Relaxed structures from a DFT study of interstitial Cu at the Σ5 (001) twist grain boundary in diamond-cubic Si

They can include metastable forms and reference structures, such as a clean host or a free molecule. Learned potentials proposed many of the starting structures, and made any amorphous part.

A periodic cell (CuSi252, charge +1), relaxed in r2SCAN:
253
Lattice="8.6081 8.6081 0 -8.6081 8.6081 0 1.5371 -4.3035 33.903" pbc="T T T"
Si 1.14 3.512 0.18
Si 1.141 12.12 0.181
Si -6.32 10.158 0.42
Si 2.288 10.158 0.421
Si -2.65 10.709 0.689
Si 5.958 10.708 0.69
Si -1.783 5.955 0.912
Si -1.783 14.563 0.912
Si -3.616 7.39 1.307
Si 4.992 7.389 1.309
Si -7.922 8.693 1.305
Si 0.686 8.693 1.306
Si -5.449 5.954 1.698
Si 3.158 5.954 1.699
Si -4.583 10.707 1.922
Si 4.025 10.706 1.922
Si -0.912 1.556 2.19
Si -0.912 10.164 2.189
Si 0.24 3.516 2.429
Si 0.241 12.123 2.43
Si -6.942 7.288 2.923
Si 1.667 7.289 2.925
Si -1.318 5.189 3.047
Si -1.319 13.796 3.047
Si 3.607 4.064 3.058
Si -3.726 8.905 3.139
Si 4.883 8.905 3.141
Si 3.608 12.672 3.057
Si 1.775 3.251 4.252
Si -1.874 9.746 4.281
Si 6.735 9.745 4.282
Si 1.776 11.86 4.253
Si -3.235 4.718 4.359
Si 5.372 4.719 4.359
Si 0.056 6.455 4.381
Si 0.057 15.062 4.381
Si -5.381 8.112 4.458
Si 3.227 8.114 4.461
Si -6.128 9.991 5.633
Si 2.481 9.993 5.637
Si -2.543 2.941 5.689
Si -4.28 6.418 5.685
Si 4.327 6.418 5.687
Si -0.86 8.175 5.679
Si 7.75 8.173 5.679
Si -2.543 11.55 5.688
Si 0.891 4.774 5.776
Si 0.893 13.383 5.777
Si -2.591 7.329 7.034
Si 6.019 7.329 7.035
Si -4.335 10.762 7.012
Si 4.275 10.764 7.017
Si 0.835 0.483 7.055
Si -0.85 3.84 7.069
Si -5.968 5.579 7.092
Si 2.637 5.577 7.092
Si 0.832 9.094 7.056
Si -0.849 12.448 7.069
Si 3.448 3.851 8.43
Si -1.737 5.597 8.377
Si 6.873 5.596 8.377
Si -6.845 7.343 8.385
Si 1.758 7.343 8.38
Si -3.464 9.041 8.389
Si 5.148 9.041 8.391
Si 3.452 12.466 8.434
Si -0.013 2.151 8.477
Si -0.015 10.762 8.482
Si 0.013 6.458 9.703
Si 0.016 15.066 9.704
Si -1.757 1.269 9.797
Si 1.734 3.013 9.809
Si -3.448 4.765 9.762
Si 5.158 4.758 9.752
Si -5.146 8.183 9.793
Si 3.46 8.178 9.784
Si -1.764 9.873 9.796
Si 1.737 11.626 9.808
Si -2.628 3.035 11.088
Si 0.846 4.77 11.115
Si -0.835 8.128 11.125
Si 7.779 8.129 11.125
Si 2.596 9.89 11.143
Si -2.642 11.636 11.086
Si 0.852 13.383 11.12
Si 2.584 1.279 11.155
Si -4.268 6.472 11.179
Si 4.326 6.457 11.162
Si -0.891 3.839 12.415
Si -0.893 12.434 12.402
Si 0.854 0.434 12.518
Si 4.273 2.203 12.496
Si -6.06 5.682 12.5
Si 2.54 5.665 12.494
Si 6.117 7.237 12.53
Si 0.867 9.035 12.493
Si 4.293 10.794 12.485
Si -2.472 7.242 12.568
Si -3.241 9.128 13.739
Si 5.379 9.103 13.729
Si -0.063 2.155 13.814
Si 3.223 3.889 13.83
Si -0.037 10.754 13.794
Si 3.276 12.508 13.799
Si -1.767 5.363 13.944
Si 6.806 5.364 13.894
Si -6.733 7.477 13.926
Si 1.864 7.462 13.902
Si 3.715 8.307 15.036
Si -3.599 4.547 15.137
Si 4.991 4.555 15.121
Si -4.876 8.318 15.078
Si 1.351 12.053 15.1
Si 1.318 3.408 15.155
Si -1.678 1.323 15.272
Si -1.639 9.915 15.283
Si -0.239 13.733 15.675
Si -0.245 5.077 15.773
Si 0.918 -1.545 16.035
Si 0.917 7.031 15.998
Si -4.029 6.504 16.281
Si 4.567 6.51 16.266
Si -3.178 2.655 16.5
Si 5.437 2.693 16.521
Si -0.691 -0.072 16.896
Si 3.632 1.207 16.923
Si -0.691 8.477 16.897
Si 3.591 9.815 16.868
Cu -0.694 11.712 16.896
Si 1.792 2.652 17.294
Si 1.784 11.298 17.274
Si -5.953 6.506 17.527
Si 2.644 6.501 17.513
Si -2.302 7.035 17.796
Si 6.305 7.067 17.757
Si -1.145 5.078 18.023
Si 7.456 5.125 18.123
Si 0.295 1.319 18.524
Si 0.257 9.909 18.514
Si -2.706 3.409 18.642
Si 5.868 3.447 18.697
Si 2.212 4.544 18.656
Si 3.491 8.317 18.713
Si 2.229 13.159 18.671
Si -5.101 8.305 18.754
Si 0.38 5.36 19.848
Si -3.254 7.462 19.892
Si 5.345 7.475 19.867
Si 0.414 13.968 19.899
Si -1.321 2.154 19.977
Si -4.615 3.885 19.967
Si 3.94 3.895 20
Si -1.347 10.753 19.996
Si 1.849 0.494 20.066
Si 1.862 9.127 20.058
Si 1.086 7.24 21.218
Si 1.105 -1.373 21.256
Si 2.93 2.18 21.323
Si -3.93 5.662 21.297
Si 4.672 5.678 21.292
Si -2.263 9.042 21.297
Si 6.358 9.048 21.272
Si 2.951 10.806 21.312
Si -0.486 3.832 21.38
Si -0.485 12.425 21.393
Si -0.562 -0.473 22.646
Si -5.718 6.452 22.629
Si 2.875 6.467 22.612
Si -0.556 8.133 22.645
Si 4.628 1.282 22.673
Si 1.246 3.03 22.724
Si -2.234 4.754 22.666
Si 6.368 4.758 22.662
Si 4.641 9.887 22.661
Si 1.259 11.63 22.726
Si 0.345 1.262 24.001
Si -3.115 3.02 24.013
Si 5.489 3.025 24.013
Si 2.08 4.763 24.048
Si -1.395 6.452 24.043
Si 7.211 6.452 24.043
Si -4.86 8.168 24.013
Si 3.745 8.173 24.003
Si 0.352 9.866 24.001
Si -6.526 4.755 24.058
Si 2.046 0.427 25.396
Si -1.38 2.147 25.359
Si -4.812 3.872 25.413
Si 3.791 3.878 25.41
Si 0.338 5.603 25.383
Si 8.945 5.602 25.383
Si -3.132 7.309 25.368
Si 5.47 7.307 25.364
Si 2.05 9.035 25.398
Si -1.378 10.757 25.354
Si 1.19 -1.302 26.742
Si -2.269 0.425 26.711
Si -0.52 3.875 26.73
Si 8.088 3.874 26.73
Si 1.191 7.306 26.743
Si -2.265 9.036 26.711
Si 2.904 2.156 26.767
Si -3.943 5.599 26.758
Si 4.663 5.601 26.758
Si 2.906 10.762 26.772
Si -0.555 -0.456 28.069
Si 4.644 1.28 28.108
Si 1.177 3.04 28.128
Si -2.218 4.74 28.121
Si 6.389 4.74 28.119
Si -5.683 6.454 28.079
Si 2.924 6.454 28.081
Si -0.553 8.154 28.069
Si 4.645 9.885 28.112
Si 1.178 11.648 28.128
Si 0.271 1.273 29.404
Si 0.272 9.882 29.405
Si 3.764 -0.455 29.455
Si -3.105 3.018 29.458
Si 5.501 3.018 29.457
Si -6.522 4.777 29.48
Si 2.085 4.776 29.481
Si -1.354 6.457 29.504
Si 7.254 6.456 29.504
Si 3.764 8.152 29.459
Si 2.013 0.472 30.736
Si 2.013 9.081 30.738
Si -1.415 2.114 30.814
Si 7.193 2.115 30.813
Si -4.825 3.858 30.837
Si 3.783 3.858 30.838
Si -3.148 7.245 30.827
Si 5.46 7.244 30.829
Si 0.434 -2.923 30.887
Si 0.433 5.685 30.887
Si 2.855 2.147 32.135
Si -0.319 3.806 32.054
Si 8.289 3.806 32.054
Si 2.855 10.756 32.136
Si -2.454 0.416 32.151
Si -3.818 5.438 32.232
Si 4.791 5.437 32.233
Si -2.455 9.024 32.15
Si 1.14 -1.054 32.264
Si 1.139 7.554 32.265
Si -1.969 4.601 33.379
Si 6.64 4.6 33.38
Si -0.693 -0.238 33.457
Si 4.234 0.882 33.465
Si -0.694 8.37 33.457
Si 4.235 9.489 33.465
Si 1.245 2.986 33.589
Si 1.245 11.594 33.589

A periodic cell (CuSi252, charge +1), relaxed in r2SCAN:
253
Lattice="8.6081 8.6081 0 -8.6081 8.6081 0 1.5371 -4.3035 33.903" pbc="T T T"
Si 1.142 3.512 0.173
Si 1.142 12.12 0.173
Si -6.318 10.157 0.414
Si 2.29 10.157 0.414
Si -2.648 10.708 0.683
Si 5.96 10.708 0.683
Si -1.781 5.954 0.905
Si -1.78 14.562 0.906
Si -3.615 7.388 1.301
Si 4.994 7.388 1.301
Si -7.92 8.691 1.299
Si 0.688 8.692 1.299
Si -5.447 5.952 1.692
Si 3.161 5.952 1.692
Si -4.581 10.704 1.916
Si 4.027 10.704 1.916
Si -0.91 1.554 2.183
Si -0.91 10.162 2.183
Si 0.243 3.513 2.422
Si 0.243 12.122 2.423
Si -6.939 7.286 2.918
Si 1.669 7.287 2.917
Si -1.316 5.186 3.039
Si -1.316 13.794 3.042
Si 3.61 4.062 3.051
Si -3.724 8.903 3.133
Si 4.885 8.903 3.134
Si 3.611 12.67 3.052
Si 1.778 3.248 4.245
Si 1.778 11.857 4.246
Si -1.872 9.742 4.275
Si 6.738 9.743 4.275
Si -3.232 4.716 4.353
Si 5.375 4.716 4.354
Si 0.058 6.452 4.374
Si 0.06 15.059 4.377
Si -5.379 8.109 4.453
Si 3.229 8.111 4.453
Si -6.125 9.989 5.628
Si 2.482 9.989 5.629
Si -2.54 2.938 5.683
Si -4.277 6.414 5.681
Si 4.33 6.415 5.68
Si -0.858 8.17 5.673
Si 7.752 8.171 5.674
Si -2.541 11.546 5.682
Si 0.894 4.771 5.769
Si 0.897 13.378 5.772
Si -2.588 7.326 7.031
Si 6.019 7.328 7.029
Si 0.834 9.088 7.049
Si -4.332 10.758 7.008
Si 4.276 10.759 7.008
Si 0.837 0.481 7.05
Si -0.846 3.837 7.064
Si -5.964 5.573 7.089
Si 2.64 5.575 7.086
Si -0.847 12.442 7.062
Si 3.452 3.85 8.424
Si -1.731 5.594 8.373
Si 6.873 5.592 8.367
Si -6.843 7.339 8.377
Si 1.764 7.341 8.377
Si -3.46 9.038 8.388
Si 5.146 9.039 8.386
Si 3.457 12.456 8.43
Si -0.013 2.148 8.474
Si -0.014 10.754 8.473
Si 5.159 4.758 9.747
Si 0.017 6.46 9.7
Si 0.015 15.062 9.692
Si -1.761 1.266 9.793
Si 1.736 3.012 9.801
Si -3.438 4.751 9.756
Si -5.144 8.175 9.788
Si 3.462 8.178 9.786
Si -1.76 9.873 9.797
Si 1.737 11.614 9.799
Si 2.592 1.279 11.145
Si -2.627 3.025 11.101
Si 0.857 4.773 11.109
Si -0.827 8.129 11.129
Si 7.763 8.117 11.113
Si 2.591 9.887 11.148
Si -2.636 11.642 11.084
Si 0.841 13.369 11.1
Si -4.263 6.456 11.165
Si 4.335 6.458 11.162
Si -0.873 3.839 12.414
Si -0.894 12.444 12.407
Si 0.853 0.419 12.487
Si 4.282 2.194 12.488
Si -6.056 5.635 12.466
Si 2.545 5.676 12.49
Si 6.12 7.231 12.544
Si 0.862 9.049 12.511
Si 4.281 10.798 12.498
Si -2.47 7.221 12.551
Si -3.203 9.122 13.714
Si 5.369 9.102 13.728
Si -0.061 2.13 13.822
Si 3.249 3.9 13.815
Si -0.051 10.774 13.809
Si 3.232 12.491 13.828
Si -1.773 5.348 13.947
Si 6.83 5.368 13.923
Si -6.732 7.44 13.876
Si 1.868 7.468 13.908
Si -4.849 8.289 15.011
Si -3.619 4.553 15.13
Si 5.002 4.56 15.129
Si 3.715 8.315 15.055
Si 1.314 12.052 15.147
Si 1.348 3.439 15.157
Si -1.698 1.333 15.275
Si -1.655 9.929 15.269
Cu 1.75 0.98 15.422
Si -0.248 13.737 15.749
Si -0.27 5.071 15.793
Si 0.923 -1.516 16.009
Si 0.909 7.029 15.998
Si -4.044 6.506 16.293
Si 4.58 6.519 16.274
Si -3.182 2.672 16.506
Si 5.46 2.67 16.481
Si -0.705 -0.052 16.906
Si 3.64 1.236 16.95
Si -0.684 8.513 16.886
Si 3.6 9.834 16.885
Si 1.787 2.684 17.344
Si 1.765 11.268 17.281
Si -5.975 6.502 17.52
Si 2.65 6.524 17.507
Si -2.296 7.065 17.78
Si 6.31 7.061 17.785
Si -1.16 5.095 18.04
Si 7.47 5.107 18.012
Si 0.276 1.337 18.54
Si 0.284 9.925 18.511
Si -2.716 3.422 18.649
Si 5.905 3.43 18.63
Si 2.232 4.59 18.682
Si -5.119 8.292 18.745
Si 3.5 8.328 18.725
Si 2.214 13.145 18.653
Si 0.386 13.97 19.845
Si 0.377 5.373 19.859
Si -3.256 7.474 19.88
Si 5.345 7.485 19.877
Si -1.337 2.167 19.991
Si -4.631 3.893 19.963
Si 3.993 3.894 19.963
Si -1.327 10.767 19.964
Si 1.846 0.506 20.063
Si 1.848 9.113 20.052
Si 1.092 -1.378 21.227
Si 1.094 7.241 21.23
Si 2.946 2.198 21.3
Si -3.933 5.67 21.287
Si 4.68 5.676 21.286
Si -2.255 9.062 21.272
Si 6.351 9.057 21.282
Si 2.941 10.802 21.3
Si -0.487 3.841 21.385
Si -0.488 12.441 21.37
Si -0.558 -0.469 22.636
Si -5.727 6.46 22.611
Si 2.882 6.46 22.61
Si -0.56 8.144 22.635
Si 4.635 1.29 22.657
Si 1.258 3.036 22.711
Si -2.239 4.766 22.663
Si 6.374 4.763 22.656
Si 4.631 9.898 22.659
Si 1.254 11.643 22.708
Si 0.352 1.268 23.988
Si -3.118 3.029 24.007
Si 5.492 3.03 24.004
Si -6.527 4.762 24.045
Si 2.083 4.763 24.046
Si -1.397 6.464 24.036
Si 7.214 6.459 24.036
Si -4.862 8.176 23.995
Si 3.745 8.175 23.996
Si 0.349 9.878 23.988
Si -1.378 2.153 25.345
Si -1.379 10.762 25.347
Si 2.049 0.433 25.386
Si -4.815 3.88 25.405
Si 3.795 3.88 25.405
Si 0.337 5.609 25.373
Si 8.946 5.608 25.375
Si -3.137 7.315 25.358
Si 5.472 7.314 25.356
Si 2.047 9.041 25.386
Si 1.192 -1.297 26.733
Si -2.266 0.431 26.701
Si -0.52 3.879 26.72
Si 8.088 3.879 26.722
Si -3.944 5.605 26.749
Si 4.665 5.605 26.75
Si 1.191 7.312 26.733
Si -2.267 9.041 26.702
Si 2.906 2.159 26.761
Si 2.905 10.766 26.761
Si -0.554 -0.451 28.06
Si 4.645 1.283 28.102
Si 1.178 3.044 28.119
Si -2.218 4.744 28.111
Si 6.39 4.744 28.112
Si -5.683 6.459 28.072
Si 2.925 6.459 28.071
Si -0.554 8.157 28.06
Si 4.645 9.89 28.101
Si 1.178 11.651 28.12
Si 3.765 -0.452 29.449
Si 0.272 1.277 29.396
Si -3.105 3.021 29.448
Si 5.503 3.022 29.45
Si 3.765 8.156 29.449
Si 0.272 9.884 29.396
Si -6.522 4.78 29.472
Si 2.087 4.78 29.472
Si -1.353 6.459 29.495
Si 7.256 6.46 29.496
Si 2.014 0.475 30.729
Si 2.014 9.082 30.729
Si -1.415 2.117 30.805
Si 7.194 2.117 30.806
Si -4.824 3.86 30.829
Si 3.783 3.861 30.83
Si -3.147 7.246 30.82
Si 5.461 7.246 30.82
Si 0.434 -2.922 30.879
Si 0.434 5.687 30.879
Si -0.318 3.807 32.046
Si 8.29 3.807 32.047
Si -2.453 0.417 32.143
Si 2.856 2.149 32.128
Si -2.453 9.025 32.144
Si 2.856 10.757 32.128
Si -3.816 5.438 32.225
Si 4.792 5.439 32.225
Si 1.141 -1.053 32.257
Si 1.141 7.555 32.257
Si -0.692 -0.238 33.449
Si -1.968 4.6 33.372
Si 6.64 4.6 33.372
Si 4.236 0.882 33.458
Si -0.692 8.37 33.45
Si 4.236 9.49 33.458
Si 1.246 2.986 33.581
Si 1.246 11.594 33.582

A periodic cell (CuSi252, charge +1), relaxed in r2SCAN:
253
Lattice="8.6081 8.6081 0 -8.6081 8.6081 0 1.5371 -4.3035 33.903" pbc="T T T"
Si 1.138 3.515 0.184
Si 1.138 12.123 0.184
Si -6.323 10.16 0.424
Si 2.285 10.16 0.425
Si -2.653 10.711 0.694
Si 5.955 10.71 0.694
Si -1.785 5.957 0.916
Si -1.785 14.565 0.916
Si -3.62 7.391 1.311
Si 4.988 7.391 1.311
Si -7.925 8.694 1.31
Si 0.684 8.694 1.31
Si -5.452 5.954 1.703
Si 3.156 5.954 1.703
Si -4.586 10.706 1.926
Si 4.023 10.707 1.927
Si -0.915 1.555 2.195
Si -0.915 10.164 2.194
Si 0.237 3.515 2.434
Si 0.237 12.124 2.434
Si -6.945 7.287 2.928
Si 1.663 7.287 2.928
Si 3.604 4.063 3.062
Si -1.322 5.187 3.052
Si -3.729 8.904 3.144
Si 4.879 8.905 3.144
Si 3.604 12.672 3.063
Si -1.322 13.795 3.051
Si 1.772 3.248 4.257
Si -1.876 9.742 4.286
Si 6.731 9.743 4.287
Si 1.772 11.857 4.257
Si -3.238 4.715 4.366
Si 5.37 4.715 4.364
Si 0.053 6.452 4.386
Si 0.052 15.06 4.386
Si -5.384 8.11 4.464
Si 3.224 8.11 4.464
Si -6.133 9.987 5.641
Si 2.475 9.988 5.64
Si -2.548 2.937 5.696
Si -4.285 6.414 5.693
Si 4.323 6.413 5.691
Si -0.864 8.17 5.685
Si 7.744 8.169 5.686
Si -2.548 11.545 5.694
Si 0.887 4.769 5.782
Si 0.886 13.379 5.782
Si -2.595 7.325 7.042
Si 6.012 7.323 7.041
Si -4.339 10.756 7.02
Si 4.267 10.757 7.021
Si 0.828 0.479 7.063
Si -0.854 3.833 7.077
Si -5.975 5.574 7.098
Si 2.634 5.572 7.096
Si 0.828 9.087 7.062
Si -0.855 12.441 7.075
Si 3.444 3.847 8.436
Si -1.742 5.59 8.383
Si 6.866 5.589 8.384
Si -6.853 7.337 8.391
Si 1.757 7.336 8.387
Si -3.469 9.035 8.399
Si 5.139 9.034 8.397
Si 3.44 12.456 8.438
Si -0.021 2.145 8.489
Si -0.022 10.754 8.487
Si 0.011 6.452 9.708
Si 0.008 15.058 9.71
Si -1.77 1.259 9.806
Si 1.732 3.007 9.815
Si 5.152 4.75 9.763
Si -3.458 4.753 9.76
Si -5.153 8.173 9.8
Si 3.455 8.171 9.797
Si -1.768 9.87 9.808
Si 1.725 11.617 9.817
Si -2.649 3.024 11.094
Si 0.841 4.764 11.12
Si -0.84 8.117 11.131
Si 7.767 8.117 11.133
Si -2.646 11.633 11.103
Si 0.836 13.373 11.128
Si 2.585 1.274 11.16
Si -4.284 6.45 11.178
Si 4.327 6.451 11.177
Si 2.582 9.88 11.155
Si -0.902 3.824 12.409
Si -0.907 12.439 12.426
Si 0.85 0.426 12.509
Si 4.278 2.183 12.513
Si -6.075 5.662 12.505
Si 2.537 5.657 12.502
Si 0.847 9.039 12.511
Si 4.27 10.795 12.501
Si -2.487 7.219 12.552
Si 6.119 7.221 12.557
Si -3.225 9.092 13.741
Si 5.374 9.103 13.73
Si -0.069 2.142 13.805
Si 3.23 3.884 13.837
Si -0.062 10.757 13.817
Si 3.222 12.489 13.832
Si -1.794 5.344 13.929
Si -6.745 7.466 13.912
Si 1.868 7.466 13.905
Si 6.817 5.357 13.954
Si -4.885 8.293 15.05
Si 3.712 8.317 15.045
Si 1.313 3.397 15.139
Si -3.622 4.528 15.135
Si 4.983 4.542 15.156
Si 1.307 12.027 15.152
Si -1.675 1.312 15.272
Si -1.67 9.934 15.281
Si -0.259 5.06 15.742
Si -0.251 13.702 15.772
Si 0.902 -1.555 16.007
Si 0.89 7.014 15.992
Si -4.049 6.488 16.271
Si 4.595 6.539 16.27
Si -3.171 2.64 16.499
Si 5.441 2.647 16.514
Si -0.693 -0.085 16.895
Si 3.62 1.189 16.884
Si -0.708 8.488 16.905
Si 3.6 9.812 16.887
Si 1.781 2.606 17.262
Si 1.779 11.251 17.285
Si 2.653 6.441 17.495
Si -5.976 6.498 17.511
Si -2.318 7.028 17.776
Si 6.318 7.064 17.792
Si -1.165 5.059 17.975
Si 7.464 5.098 18.025
Si 0.287 1.312 18.52
Si 0.288 9.944 18.546
Si -2.716 3.404 18.64
Si 5.918 3.417 18.645
Si 2.255 4.47 18.625
Si -5.112 8.3 18.727
Si 3.498 8.314 18.738
Si 2.211 13.144 18.654
Cu 0.911 7.545 18.79
Si 0.412 5.342 19.765
Si -3.258 7.479 19.875
Si 5.352 7.476 19.884
Si 0.387 13.973 19.851
Si -1.312 2.177 19.974
Si -4.614 3.929 19.953
Si 4.004 3.872 19.968
Si -1.327 10.766 20
Si 1.854 0.497 20.056
Si 1.927 9.208 20.139
Si 1.095 -1.374 21.23
Si 2.945 2.188 21.303
Si -3.932 5.695 21.293
Si 4.688 5.663 21.282
Si 1.126 7.291 21.269
Si -2.263 9.056 21.28
Si 6.361 9.07 21.276
Si -0.489 3.879 21.371
Si 2.994 10.897 21.361
Si -0.481 12.452 21.384
Si -0.556 -0.464 22.637
Si -5.73 6.468 22.619
Si 2.908 6.453 22.615
Si -0.569 8.156 22.646
Si 4.631 1.291 22.669
Si 1.257 3.054 22.698
Si -2.24 4.784 22.663
Si 6.376 4.764 22.668
Si 4.659 9.906 22.678
Si 1.25 11.665 22.737
Si 0.348 1.283 23.981
Si -3.103 3.044 24.02
Si 5.492 3.032 24.013
Si -1.394 6.47 24.047
Si 7.212 6.468 24.041
Si -4.863 8.18 24.006
Si 3.749 8.184 24.002
Si 0.353 9.885 24.002
Si -6.524 4.781 24.067
Si 2.084 4.767 24.051
Si 2.045 0.447 25.387
Si -1.369 2.162 25.357
Si -4.81 3.889 25.415
Si 3.796 3.886 25.412
Si 0.341 5.615 25.382
Si 8.942 5.621 25.388
Si -3.136 7.323 25.368
Si 5.474 7.32 25.365
Si 2.051 9.046 25.395
Si -1.379 10.769 25.358
Si 1.189 -1.281 26.741
Si -2.266 0.44 26.709
Si -0.516 3.888 26.733
Si 8.088 3.888 26.732
Si 1.193 7.318 26.743
Si -2.266 9.047 26.713
Si 2.904 2.167 26.769
Si -3.942 5.613 26.762
Si 4.664 5.612 26.758
Si 2.909 10.774 26.769
Si -0.556 -0.443 28.071
Si 4.643 1.289 28.111
Si 1.179 3.051 28.131
Si -2.217 4.751 28.122
Si 6.388 4.75 28.122
Si -5.686 6.468 28.078
Si 2.925 6.464 28.082
Si -0.554 8.163 28.07
Si 4.646 9.897 28.111
Si 1.178 11.658 28.127
Si 0.27 1.284 29.407
Si 0.272 9.891 29.405
Si 3.763 -0.445 29.459
Si -3.106 3.028 29.459
Si 5.5 3.028 29.459
Si -6.524 4.787 29.48
Si 2.086 4.786 29.484
Si -1.353 6.466 29.506
Si 7.253 6.466 29.505
Si 3.764 8.162 29.459
Si 2.011 0.48 30.739
Si 2.012 9.088 30.739
Si -1.417 2.122 30.817
Si 7.191 2.122 30.815
Si -4.827 3.866 30.838
Si 3.781 3.865 30.841
Si -3.15 7.251 30.829
Si 5.458 7.251 30.83
Si 0.432 -2.917 30.889
Si 0.432 5.692 30.891
Si 2.853 2.153 32.139
Si -0.321 3.813 32.058
Si 8.286 3.812 32.056
Si 2.853 10.762 32.138
Si -2.456 0.422 32.154
Si -3.82 5.443 32.234
Si 4.789 5.444 32.236
Si -2.456 9.03 32.153
Si 1.138 -1.048 32.267
Si 1.138 7.561 32.267
Si -1.973 4.604 33.383
Si 6.636 4.603 33.382
Si -0.696 -0.235 33.46
Si 4.232 0.885 33.468
Si -0.697 8.373 33.46
Si 4.232 9.494 33.468
Si 1.241 2.989 33.593
Si 1.241 11.597 33.592
